Relaxed structures from a DFT study of interstitial H near the interface of amorphous Al2O3 on amorphous InGa3Zn2O8

They can include metastable forms and reference structures, such as a clean host or a free molecule. Learned potentials proposed many of the starting structures, and made any amorphous part.

A periodic cell (Al52Ga30HIn10O158Zn20, net moment 1 μB), relaxed in r2SCAN:
271
Lattice="11 0 0 0 11 0 0 0 25.3497" pbc="T T T"
Ga 8.354 3.92 0.226
O 7.86 9.389 0.213
O 0.28 9.906 0.273
In 2.497 3.907 0.445
Zn 7.574 0.354 0.729
Zn 3.602 0.683 0.701
O 5.575 7.187 0.678
Ga 9.576 9.099 0.926
Ga 5.525 5.236 0.972
Ga 3.435 7.346 1.002
O 8.935 5.482 1.138
O 5.771 3.21 1.208
O 3.668 5.471 1.16
O 1.51 7.729 1.193
In 10.977 6.193 1.264
O 8.971 2.835 1.601
O 2.982 2.294 1.68
Zn 10.913 2.864 1.705
O 3.287 10.088 1.714
O 0.348 0.983 1.767
Zn 1.43 9.712 1.903
O 8.973 10.568 2.12
O 6.257 0.367 2.176
O 0.788 4.458 2.313
O 9.849 7.807 2.322
Ga 6.02 2.111 2.623
Zn 8.28 6.418 2.748
O 5.992 5.525 2.801
O 3.923 7.815 2.782
O 7.229 8.017 3.055
Ga 10.267 0.379 3.172
Zn 8.697 3.688 3.275
Ga 5.609 7.296 3.362
Ga 3.838 9.855 3.442
Ga 2.808 2.016 3.463
In 7.269 10.026 3.466
O 0.363 9.832 3.595
O 0.921 6.714 3.847
O 4.63 2.55 3.867
O 7.27 2.482 3.925
Zn 4.754 4.588 3.908
Ga 10.688 8.074 3.962
O 2.851 0.339 4.115
Ga 1.251 4.808 4.075
O 9.994 1.892 4.256
O 8.716 5.269 4.286
Zn 2.764 7.139 4.312
O 5.404 9.759 4.393
O 1.738 2.951 4.582
O 3.086 5.224 4.673
O 8.668 10.707 4.894
O 2.937 8.908 5.035
Zn 1.589 10.345 5.121
Ga 8.294 1.549 5.192
O 5.167 7.225 5.183
Ga 5.458 2.464 5.574
O 5.883 4.272 5.62
O 10.032 8.016 5.647
O 0.5 4.707 5.82
Zn 10.701 2.901 5.856
Ga 4.603 8.855 5.979
O 6.634 1.15 6.083
In 7.806 5.011 6.187
Zn 4.797 5.856 6.423
O 8.735 2.896 6.479
In 2.421 3.881 6.545
Zn 10.734 6.331 6.589
O 4.017 2.434 6.744
In 9.113 9.602 6.68
O 0.547 10.313 6.69
O 4.515 10.455 6.995
O 7.076 9.177 7.192
O 0.942 2.451 7.433
Ga 6.298 10.827 7.366
O 9.167 5.774 7.491
O 1.307 7.057 7.493
Zn 1.562 0.602 7.709
O 6.317 6.005 7.663
O 3.631 5.104 7.76
O 4.211 8.049 7.788
Ga 0.832 8.757 7.761
O 8.843 0.281 8.055
Ga 4.429 1.925 8.458
In 8.022 2.236 8.451
O 10.099 8.912 8.509
O 6.116 1.175 8.688
Zn 2.88 6.725 8.694
Ga 3.857 9.786 8.681
In 6.188 7.836 8.764
O 3.135 0.742 8.921
O 2.022 9.53 8.882
Ga 5.452 4.84 8.955
Ga 0.359 2.722 9.203
O 7.122 3.999 9.156
Zn 8.767 5.12 9.234
O 9.638 3.223 9.517
O 5.477 9.703 9.638
O 4.507 3.304 9.668
O 0.225 0.884 9.764
O 1.611 3.963 9.794
Ga 9.589 10.901 9.752
Ga 9.496 7.92 9.932
O 4.854 6.314 9.97
O 7.761 7.381 10.026
Zn 1.847 10.988 10.337
O 10.01 6.226 10.404
Zn 6.31 0.228 10.549
O 8.199 0.959 10.564
O 2.075 6.955 10.618
Ga 3.082 3.377 10.805
O 9.841 9.468 11.024
In 0.741 5.413 11.119
O 2.995 9.789 11.288
O 2.461 1.794 11.532
In 9.094 2.569 11.619
Zn 7.891 6.299 11.731
Ga 4.477 6.363 11.768
Ga 2.208 8.286 11.906
O 5.323 1.039 12.047
O 10.993 3.485 11.955
O 3.529 4.691 12.051
O 8.243 4.444 12.192
Zn 3.639 0.225 12.39
O 6.119 6.855 12.451
Ga 1.027 1.628 12.736
O 10.254 1.119 12.857
Ga 9.864 9.109 12.861
O 3.523 7.462 12.975
O 8.536 7.817 13.015
O 0.689 8.381 13.101
O 0.536 5.66 13.258
O 1.888 0.059 13.369
Ga 6.158 1.865 13.412
Ga 6.764 8.228 13.543
Al 0.016 4.053 13.647
O 7.994 2.106 13.671
O 5.98 3.674 13.721
Zn 4.103 4.131 13.762
O 6.586 10.026 13.787
Al 7.825 4.067 13.861
O 1.274 2.885 14.068
Al 0.687 7.033 14.294
O 9.716 10.032 14.456
Ga 9.426 0.95 14.584
O 9.557 3.997 14.628
O 7.521 5.584 14.828
Al 3.76 7.473 14.803
Al 1.894 10.313 14.925
O 4.224 5.678 15.048
O 5.457 1.349 15.139
O 5.77 7.604 15.097
O 3.333 9.278 15.052
H 3.162 1.167 15.235
O 2.105 6.755 15.248
Al 6.486 10.845 15.312
O 10.35 7.29 15.388
O 3.32 3.383 15.525
Al 5.903 5.786 15.635
O 2.36 0.931 15.723
Al 1.415 2.538 15.829
Al 8.778 6.506 15.766
O 8.07 0.381 15.928
O 10.59 1.889 15.922
Al 2.59 5.117 15.896
Al 9.939 9.008 15.97
O 0.676 9.699 16.042
O 8.265 8.23 16.102
Al 4.849 2.723 16.224
O 0.899 4.285 16.171
Al 9.872 3.568 16.416
O 5.866 4.13 16.529
O 5.735 9.816 16.5
Al 6.583 8.225 16.749
Al 4.061 9.404 16.692
O 8.172 2.871 16.983
O 9.055 5.182 16.955
O 4.088 7.697 17.008
O 6.74 6.382 17.187
Al 7.393 4.426 17.393
Al 8.045 1.206 17.5
O 2.731 5.32 17.634
O 2.933 10.32 17.576
O 4.375 1.933 17.703
O 1.653 2.441 17.737
Al 1.2 9.656 17.765
Al 2.792 1.045 18.131
O 10.272 9.137 18.099
O 10.437 3.467 18.227
Al 1.251 4.362 18.217
Al 2.958 7 18.16
O 1.503 7.997 18.22
O 6.616 0.61 18.341
O 9.455 0.818 18.497
O 6.908 8.552 18.471
O 0.985 0.202 18.638
Al 0.009 1.797 18.567
O 0.212 5.767 18.558
Al 7.336 6.855 18.946
Al 10.847 7.459 18.95
Al 9.565 5.089 18.966
O 7.612 4.797 19.104
O 9.084 6.896 19.081
Al 5.263 1.548 19.255
Al 6.456 10.052 19.431
Al 9.55 10.25 19.365
O 4.781 9.369 19.646
O 3.518 0.942 19.772
O 3.549 6.826 19.791
O 1.952 4.244 20.009
O 6.08 2.91 20.138
O 6.044 6.448 20.094
O 8.059 10.083 20.232
O 0.57 1.898 20.271
Al 1.054 0.149 20.534
Al 6.231 4.705 20.537
O 5.837 0.459 20.649
Al 4.988 7.837 20.641
O 2.173 9.749 20.599
O 9.882 4.723 20.679
O 0.278 7.511 20.669
Al 3.016 5.481 20.78
O 10.513 10.331 20.808
Al 3.859 10.427 20.751
Al 1.39 3.069 21.235
O 4.443 4.586 21.354
Al 6.675 1.819 21.514
Al 0.132 5.845 21.547
Al 1.811 8.157 21.543
O 6.341 8.629 21.565
O 1.901 6.255 21.907
O 3.681 8.268 21.886
Al 7.7 9.598 21.907
O 8.351 2.362 21.979
O 7.271 4.892 22.034
Al 8.959 4.235 22.151
O 1.096 0.398 22.313
O 2.756 2.469 22.253
O 0.503 4.01 22.398
O 4.002 10.957 22.517
Al 10.703 10.179 22.634
Al 4.204 3.41 22.665
O 9.176 9.066 22.741
O 5.7 2.48 22.847
O 9.855 6.051 22.768
O 7.196 0.13 22.862
O 0.895 8.82 23.043
Al 2.566 0.855 23.073
O 5.069 6.406 23.343
Al 6.639 5.78 23.445
Al 8.541 1.398 23.485
Al 4.286 7.925 23.487
Al 9.313 7.48 23.569
Al 5.467 10.83 23.552
O 10.025 0.491 23.895
O 9.322 3.772 23.939
O 7.638 7.124 24.043
Al 0.089 3.983 24.08
O 5.465 9.156 24.133
O 4.087 3.509 24.423
O 2.955 8.018 24.633
O 2.158 0.577 24.723
Al 5.749 2.627 24.776
O 6.676 4.592 24.821
Al 1.127 8.389 24.793
O 5.168 0.894 24.915
O 7.575 1.944 24.873
O 0.961 5.19 24.999
O 10.335 7.711 24.998
O 0.556 2.61 25.089
Al 6.648 8.214 25.078
Al 0.448 0.765 25.253

A periodic cell (Al52Ga30HIn10O158Zn20, net moment 1 μB), relaxed in r2SCAN:
271
Lattice="11 0 0 0 11 0 0 0 25.3497" pbc="T T T"
O 7.861 9.386 0.191
Ga 8.32 3.945 0.277
O 0.281 9.921 0.274
In 2.498 3.911 0.449
O 5.566 7.197 0.614
Zn 7.545 0.332 0.669
Zn 3.595 0.684 0.706
Ga 9.577 9.108 0.921
Ga 5.521 5.25 0.959
Ga 3.448 7.37 0.982
O 3.669 5.489 1.129
O 8.946 5.517 1.092
O 5.799 3.218 1.196
O 1.526 7.749 1.17
In 10.998 6.215 1.27
O 8.982 2.861 1.614
O 2.995 2.299 1.681
Zn 10.924 2.876 1.727
O 3.288 10.083 1.708
O 0.348 0.996 1.778
Zn 1.428 9.718 1.913
O 8.978 10.573 2.105
O 6.267 0.368 2.156
O 0.809 4.471 2.305
O 9.861 7.813 2.316
Ga 6.032 2.108 2.614
Zn 8.29 6.409 2.744
O 5.996 5.541 2.779
O 3.944 7.817 2.765
O 7.241 8.021 3.025
Ga 10.262 0.381 3.182
Zn 8.723 3.65 3.33
Ga 5.625 7.31 3.37
Ga 3.848 9.858 3.438
In 7.284 10.033 3.45
Ga 2.821 2.02 3.468
O 0.369 9.839 3.606
O 0.936 6.727 3.818
O 7.272 2.456 3.934
O 4.643 2.551 3.859
Zn 4.778 4.591 3.907
Ga 10.695 8.079 3.965
O 2.856 0.338 4.109
Ga 1.27 4.819 4.071
O 9.988 1.91 4.259
O 8.71 5.266 4.283
Zn 2.78 7.146 4.295
O 5.421 9.753 4.376
O 1.748 2.962 4.577
O 3.103 5.235 4.661
O 8.691 10.701 4.89
O 2.959 8.909 5.027
Zn 1.609 10.342 5.141
Ga 8.297 1.534 5.218
O 5.189 7.224 5.184
Ga 5.474 2.457 5.57
O 5.893 4.269 5.608
O 10.037 8.006 5.647
O 0.512 4.728 5.81
Zn 10.684 2.937 5.876
Ga 4.628 8.859 5.978
O 6.64 1.139 6.101
In 7.805 5.022 6.202
Zn 4.799 5.853 6.423
O 8.732 2.895 6.491
In 2.425 3.881 6.543
Zn 10.752 6.342 6.617
O 4.025 2.438 6.732
In 9.116 9.585 6.689
O 0.574 10.296 6.715
O 4.536 10.456 6.994
O 7.078 9.16 7.193
O 0.931 2.489 7.442
Ga 6.32 10.819 7.404
O 9.184 5.759 7.495
O 1.317 7.058 7.54
O 6.318 5.995 7.657
Zn 1.492 0.628 7.754
O 3.637 5.095 7.761
O 4.219 8.05 7.778
Ga 0.85 8.762 7.819
O 8.801 0.271 8.062
Ga 4.413 1.924 8.448
In 8.015 2.248 8.477
O 10.101 8.916 8.521
O 6.103 1.186 8.704
Zn 2.91 6.725 8.71
Ga 3.857 9.788 8.671
In 6.184 7.821 8.769
O 3.118 0.735 8.899
Ga 5.449 4.826 8.969
O 2.044 9.483 8.97
Ga 0.357 2.747 9.225
O 7.128 4.014 9.17
Zn 8.803 5.138 9.258
O 9.635 3.231 9.529
O 5.485 9.711 9.628
O 0.235 0.871 9.7
O 4.488 3.283 9.684
O 1.616 3.959 9.829
Ga 9.573 10.919 9.76
O 4.874 6.307 9.966
O 7.784 7.315 9.999
Ga 9.508 7.92 9.953
Zn 1.883 0.025 10.371
O 10.119 6.256 10.366
Zn 6.278 0.264 10.558
O 8.194 0.994 10.573
O 2.269 6.927 10.727
Ga 3.064 3.324 10.838
O 9.778 9.485 11.028
In 0.805 5.439 11.182
O 2.994 9.842 11.379
O 2.418 1.746 11.562
In 9.109 2.601 11.646
Zn 7.729 6.266 11.675
Ga 4.285 6.394 11.73
O 10.936 3.587 11.984
Ga 2.227 8.343 12.001
O 5.345 0.972 12.141
O 3.49 4.657 12.057
O 8.176 4.467 12.179
O 5.992 6.83 12.433
Zn 3.625 0.225 12.567
O 10.262 1.109 12.856
Ga 1.057 1.529 12.863
Ga 9.841 9.117 12.866
O 8.431 7.881 12.989
O 0.608 8.338 13.017
O 3.462 7.444 13.08
O 0.694 5.653 13.327
Ga 6.153 1.898 13.465
O 1.957 0.089 13.59
Ga 6.708 8.046 13.61
O 8.002 2.124 13.677
O 5.964 3.699 13.743
Al 0.046 4.081 13.691
Zn 4.098 4.225 13.788
Al 7.807 4.103 13.863
O 6.147 9.9 14.004
O 1.259 2.87 14.077
H 5.166 9.727 14.149
Al 0.747 7.082 14.301
O 9.639 10.035 14.46
Ga 9.425 0.963 14.604
O 9.538 4.079 14.618
O 7.484 5.619 14.833
O 3.544 9.369 14.926
Al 3.745 7.598 14.978
O 4.19 5.747 15.103
O 5.464 1.381 15.177
O 5.802 7.59 15.197
Al 2.195 10.46 15.228
O 10.348 7.285 15.32
O 2.081 6.85 15.382
O 3.28 3.465 15.51
Al 6.356 10.893 15.554
Al 5.865 5.778 15.696
Al 8.813 6.477 15.734
Al 1.454 2.534 15.835
O 8.007 0.366 15.94
O 10.53 1.915 15.907
Al 2.541 5.15 15.894
Al 9.993 9 15.942
O 0.733 9.647 16.007
O 2.333 1.021 16.051
O 0.842 4.293 16.131
O 8.311 8.2 16.119
Al 4.761 2.735 16.2
Al 9.869 3.589 16.402
O 5.832 4.125 16.535
O 5.738 9.752 16.695
Al 6.675 8.192 16.789
O 8.148 2.877 16.961
O 9.03 5.193 16.965
O 4.039 7.673 17.102
O 6.72 6.358 17.246
Al 7.367 4.412 17.397
Al 8.028 1.223 17.513
O 2.891 10.231 17.528
O 2.689 5.27 17.643
Al 4.305 9.311 17.606
O 4.376 1.962 17.697
Al 1.167 9.631 17.742
O 1.603 2.547 17.821
Al 2.735 1.057 17.905
O 10.249 9.127 18.09
O 10.377 3.483 18.236
Al 1.221 4.344 18.241
Al 2.851 6.929 18.163
O 1.463 7.994 18.291
O 6.613 0.602 18.37
O 9.454 0.846 18.473
O 6.933 8.503 18.538
O 0.948 0.202 18.591
Al 0.004 1.822 18.557
O 0.199 5.772 18.555
Al 9.563 5.069 18.959
Al 7.328 6.791 18.989
Al 10.812 7.454 18.984
O 7.59 4.757 19.124
O 9.069 6.866 19.135
Al 5.218 1.532 19.229
Al 9.587 10.295 19.339
O 4.685 9.345 19.404
Al 6.497 9.979 19.555
O 3.432 0.917 19.661
O 3.524 6.796 19.78
O 1.91 4.28 20.056
O 6.027 6.399 20.135
O 6.078 2.821 20.192
O 0.538 1.897 20.272
O 8.116 10.229 20.254
Al 1.096 0.16 20.475
Al 6.218 4.628 20.547
O 5.678 0.367 20.611
Al 4.947 7.784 20.566
O 2.2 9.745 20.587
O 9.899 4.724 20.68
O 0.262 7.482 20.706
Al 3.871 10.488 20.705
Al 3.011 5.471 20.814
O 10.567 10.3 20.773
Al 1.381 3.051 21.23
O 6.329 8.8 21.226
O 4.436 4.551 21.352
Al 1.803 8.174 21.531
Al 6.679 1.684 21.57
Al 0.156 5.819 21.57
O 3.724 8.291 21.828
O 1.923 6.282 21.947
Al 7.699 9.662 21.892
O 8.356 2.374 21.957
O 7.272 4.877 22.032
Al 8.95 4.231 22.102
O 2.751 2.46 22.247
O 1.091 0.414 22.277
O 0.518 4.006 22.409
O 3.963 10.954 22.51
Al 10.706 10.217 22.599
Al 4.205 3.378 22.662
O 9.162 9.087 22.725
O 7.07 0.141 22.755
O 9.86 5.99 22.818
O 5.694 2.449 22.859
O 0.892 8.848 23.032
Al 2.542 0.853 23.064
O 5.084 6.426 23.256
Al 6.639 5.781 23.422
Al 4.276 7.925 23.448
Al 9.329 7.484 23.546
Al 5.434 10.841 23.528
Al 8.774 1.764 23.58
O 10.062 0.569 23.907
O 9.332 3.617 23.924
O 7.635 7.149 23.969
O 5.503 9.138 24.024
Al 0.104 4.001 24.086
O 4.093 3.503 24.423
O 2.963 8.043 24.603
O 2.155 0.585 24.72
Al 5.745 2.6 24.771
O 6.691 4.624 24.813
Al 1.128 8.416 24.78
O 5.171 0.866 24.928
O 7.571 1.96 24.874
O 0.96 5.213 24.997
O 10.338 7.73 24.98
Al 6.654 8.22 25.033
O 0.578 2.635 25.106
Al 0.457 0.778 25.27

A periodic cell (Al52Ga30HIn10O158Zn20, charge -1), relaxed in r2SCAN:
271
Lattice="11 0 0 0 11 0 0 0 25.3497" pbc="T T T"
Ga 8.39 3.883 0.232
O 7.88 9.35 0.24
O 0.308 9.889 0.287
In 2.528 3.875 0.441
Zn 7.59 0.31 0.707
Zn 3.635 0.655 0.688
O 5.646 7.168 0.774
Ga 9.607 9.067 0.925
Ga 5.556 5.197 0.959
Ga 3.455 7.315 0.988
O 5.802 3.16 1.205
O 3.701 5.446 1.155
O 8.986 5.435 1.165
O 1.537 7.711 1.197
In 0.014 6.169 1.259
O 8.993 2.794 1.614
O 3.011 2.263 1.679
Zn 10.934 2.838 1.704
O 3.317 10.067 1.709
O 0.382 0.96 1.781
Zn 1.461 9.702 1.905
O 9.014 10.538 2.119
O 6.291 0.324 2.169
O 0.818 4.425 2.313
O 9.892 7.779 2.327
Ga 6.057 2.068 2.618
O 6.033 5.454 2.792
Zn 8.339 6.367 2.774
O 3.949 7.779 2.762
O 7.296 7.955 3.101
Ga 10.302 0.343 3.183
Zn 8.709 3.643 3.283
Ga 5.651 7.244 3.278
Ga 3.876 9.812 3.428
In 7.316 9.975 3.438
Ga 2.845 1.975 3.458
O 0.412 9.807 3.612
O 0.971 6.677 3.829
O 7.303 2.421 3.932
O 4.666 2.508 3.861
Zn 4.807 4.551 3.929
Ga 10.749 8.043 3.952
O 2.9 0.3 4.117
Ga 1.283 4.771 4.068
O 10.026 1.842 4.285
O 8.735 5.205 4.314
Zn 2.818 7.084 4.286
O 5.453 9.688 4.348
O 1.772 2.91 4.574
O 3.119 5.171 4.672
O 8.713 10.643 4.873
O 2.989 8.853 5.003
O 5.201 7.132 5.122
Zn 1.664 10.295 5.141
Ga 8.325 1.479 5.207
Ga 5.497 2.399 5.563
O 5.904 4.21 5.634
O 10.076 7.955 5.625
O 0.528 4.681 5.804
Zn 10.698 2.902 5.863
Ga 4.673 8.764 5.924
O 6.652 1.06 6.043
In 7.804 4.952 6.215
Zn 4.789 5.841 6.442
O 8.747 2.841 6.487
In 2.46 3.831 6.518
Zn 10.757 6.288 6.617
O 4.054 2.379 6.729
In 9.128 9.501 6.65
O 0.659 10.23 6.722
O 4.551 10.369 6.913
O 7.096 9.083 7.143
Ga 6.328 10.738 7.338
O 0.974 2.47 7.412
O 9.168 5.744 7.481
O 1.34 6.997 7.506
Zn 1.503 0.609 7.741
O 6.306 5.933 7.671
O 4.228 7.943 7.717
O 3.639 5.033 7.764
Ga 0.897 8.698 7.825
O 8.895 0.212 7.928
Ga 4.457 1.846 8.438
In 8.091 2.186 8.482
O 10.13 8.849 8.478
O 6.155 1.104 8.64
Ga 3.865 9.695 8.57
O 3.17 0.63 8.825
Zn 2.875 6.627 8.772
In 6.182 7.738 8.767
Ga 5.444 4.755 8.984
O 2.094 9.364 9.014
O 7.13 3.942 9.104
Ga 0.395 2.744 9.195
Zn 8.755 5.144 9.264
O 9.699 3.286 9.481
O 5.502 9.63 9.491
O 0.342 0.835 9.567
Ga 9.696 10.881 9.626
O 4.491 3.195 9.675
O 1.623 3.966 9.815
Ga 9.514 7.891 9.94
O 4.83 6.205 10.013
O 7.797 7.261 9.968
Zn 1.985 10.983 10.348
O 8.41 1.038 10.357
O 10.081 6.22 10.376
Zn 6.319 0.129 10.451
O 2.099 6.878 10.671
Ga 3.051 3.305 10.823
O 9.859 9.487 10.932
In 0.726 5.365 11.24
O 2.354 1.698 11.453
O 3.007 9.816 11.462
In 9.11 2.615 11.624
Zn 7.817 6.317 11.807
Ga 4.415 6.251 11.857
Ga 2.189 8.265 11.93
O -0.001 3.493 12.058
O 8.149 4.435 12.13
O 3.544 4.541 12.101
O 6.051 6.949 12.407
Zn 3.454 0.181 12.725
Ga 6.42 0.857 12.664
Ga 0.949 1.573 12.728
O 10.171 1.106 12.778
Ga 9.868 9.179 12.785
O 8.416 8.008 12.87
O 3.468 7.433 12.991
O 0.58 8.301 12.995
O 4.686 1.518 13.223
O 0.507 5.631 13.332
O 1.664 0.016 13.523
O 7.792 1.969 13.491
Ga 6.699 8.316 13.55
Zn 4.16 3.466 13.628
Al 7.753 3.99 13.816
O 6.485 10.235 13.846
Al 0.113 4.013 13.882
O 5.958 4.088 13.946
O 1.377 2.754 14.022
Al 0.604 7.052 14.313
O 9.662 10.103 14.353
H 5.047 1.463 14.528
O 9.464 3.749 14.544
Ga 9.382 1.034 14.555
O 7.647 5.635 14.772
Al 3.692 7.471 14.834
O 4.095 5.712 14.978
O 5.763 7.582 15.023
Al 5.845 5.487 15.096
O 3.276 9.313 15.079
Al 1.881 10.475 15.153
O 2.011 6.838 15.292
O 10.227 7.337 15.346
O 5.48 1.44 15.503
Al 6.485 10.962 15.485
O 3.283 3.395 15.554
Al 1.506 2.491 15.814
O 0.787 4.275 15.804
Al 2.547 5.127 15.777
Al 9.868 9.068 15.809
O 10.567 1.869 15.926
Al 8.647 6.587 15.908
O 8.114 0.418 15.973
O 2.312 0.921 16.064
O 8.198 8.393 16.051
O 0.573 9.693 16.098
Al 4.771 2.857 16.381
Al 9.844 3.551 16.382
O 5.7 9.793 16.496
O 5.803 4.275 16.581
Al 6.508 8.171 16.715
Al 4.025 9.392 16.7
O 9.13 5.179 16.936
O 8.118 2.928 16.976
O 4.124 7.678 16.996
O 7.02 6.448 17.167
Al 7.379 4.542 17.342
Al 8.042 1.28 17.533
O 2.626 5.294 17.551
O 2.918 10.192 17.699
O 4.296 2.075 17.841
O 1.609 2.574 17.772
Al 1.136 9.619 17.823
Al 2.728 1.026 17.959
Al 2.95 6.958 18.107
O 10.408 3.479 18.214
O 1.494 7.944 18.228
O 6.577 0.648 18.321
O 10.322 9.138 18.31
Al 1.298 4.338 18.357
O 6.885 8.582 18.449
O 0.973 0.24 18.619
O 9.42 0.856 18.561
Al 0.002 1.823 18.556
O 0.246 5.729 18.681
Al 7.388 6.916 18.925
Al 9.567 5.055 18.957
Al 10.861 7.454 19.001
O 7.628 4.783 19.095
O 9.119 6.878 19.109
Al 5.187 1.581 19.295
Al 6.456 10.102 19.37
Al 9.537 10.283 19.424
O 3.581 6.787 19.74
O 4.827 9.373 19.711
O 3.45 0.9 19.752
O 2.035 4.223 20.066
O 6.094 6.471 20.074
O 6.059 2.942 20.161
O 0.572 1.926 20.276
O 8.023 10.049 20.253
Al 1.076 0.179 20.51
Al 6.293 4.731 20.498
Al 5.019 7.829 20.636
O 2.145 9.717 20.615
O 5.848 0.5 20.653
O 9.882 4.694 20.696
O 0.264 7.512 20.73
Al 3.816 10.42 20.718
Al 3.061 5.499 20.803
O 10.501 10.413 20.857
Al 1.44 3.038 21.259
O 4.492 4.64 21.41
Al 6.679 1.857 21.492
Al 0.14 5.822 21.535
Al 1.807 8.136 21.556
O 6.332 8.54 21.701
O 1.907 6.239 21.911
O 3.685 8.184 21.882
Al 7.697 9.541 21.921
O 8.358 2.337 21.995
O 7.296 4.887 22.04
Al 8.976 4.207 22.161
O 1.137 0.416 22.31
O 2.817 2.46 22.276
O 0.539 3.981 22.41
O 4.018 10.903 22.507
Al 10.733 10.187 22.633
Al 4.248 3.428 22.678
O 9.2 9.044 22.745
O 9.894 6.021 22.794
O 7.218 0.067 22.896
O 5.735 2.478 22.865
Al 2.61 0.838 23.071
O 0.922 8.831 23.064
Al 8.54 1.333 23.473
Al 6.674 5.761 23.457
O 5.098 6.38 23.495
Al 4.316 7.907 23.48
Al 5.487 10.78 23.538
Al 9.346 7.461 23.565
O 10.05 0.471 23.909
O 9.349 3.761 23.953
Al 0.114 3.97 24.08
O 7.68 7.094 24.071
O 5.463 9.132 24.194
O 4.128 3.494 24.443
O 2.979 7.999 24.634
O 2.184 0.561 24.724
Al 5.781 2.587 24.772
O 6.722 4.566 24.838
Al 1.155 8.38 24.796
O 5.191 0.86 24.899
O 7.607 1.907 24.876
O 0.999 5.166 25.007
O 10.364 7.692 25.005
O 0.579 2.595 25.102
Al 6.667 8.174 25.09
Al 0.473 0.748 25.252
